Relaxed crystal structures

Zr (P6/mmm), relaxed in r2SCAN:
{"group": "P6/mmm", "cell": {"a": 5.039, "c": 3.157}, "sites": [["Zr", "1a", 0, 0, 0], ["Zr", "2d", "1/3", "2/3", 0.5]]}

Zr (Cmcm), relaxed in r2SCAN:
{"group": "Cmcm", "cell": {"a": 3.162, "b": 11.878, "c": 9.935}, "sites": [["Zr", "8f", 0, 0.126, 0.0088], ["Zr", "4c", 0, 0.7454, 0.25], ["Zr", "4c", 0, 0.4896, 0.25]]}

Zr (C2221), relaxed in r2SCAN:
{"group": "C222_1", "cell": {"a": 5.783, "b": 10.675, "c": 12.143}, "sites": [["Zr", "4a", -0.0367, 0, 0], ["Zr", "8c", 0.2799, 0.2268, 0.0603], ["Zr", "8c", -0.0311, 0.4489, 0.1246], ["Zr", "8c", 0.2501, 0.6735, 0.1914], ["Zr", "4b", 0, 0.9152, 0.25]]}

Zr (Cmcm), relaxed in r2SCAN:
{"group": "Cmcm", "cell": {"a": 3.16, "b": 11.807, "c": 4.984}, "sites": [["Zr", "4c", 0, 0.4356, 0.25], ["Zr", "4c", 0, 0.1825, 0.25]]}

Zr (P63/mmc), relaxed in r2SCAN:
{"group": "P6_3/mmc", "cell": {"a": 3.243, "c": 10.363}, "sites": [["Zr", "2a", 0, 0, 0], ["Zr", "2c", "1/3", "2/3", 0.25]]}

Zr (P63/mmc), relaxed in PBEsol:
{"group": "P6_3/mmc", "cell": {"a": 3.169, "c": 10.317}, "sites": [["Zr", "2a", 0, 0, 0], ["Zr", "2c", "1/3", "2/3", 0.25]]}

Zr (Cmcm), relaxed in r2SCAN:
{"group": "Cmcm", "cell": {"a": 3.156, "b": 18.14, "c": 4.884}, "sites": [["Zr", "4c", 0, 0.4607, 0.25], ["Zr", "4c", 0, 0.1211, 0.25], ["Zr", "4c", 0, 0.2909, 0.25]]}

Zr (R-3m), relaxed in r2SCAN:
{"group": "R-3m", "cell": {"a": 3.239, "c": 23.322}, "sites": [["Zr", "3a", 0, 0, 0], ["Zr", "6c", 0, 0, 0.2228]]}

Zr (I4/mcm), relaxed in r2SCAN:
{"group": "I4/mcm", "cell": {"a": 6.831, "c": 6.194}, "sites": [["Zr", "4a", 0, 0, 0.25], ["Zr", "8h", 0.1594, 0.6594, 0]]}
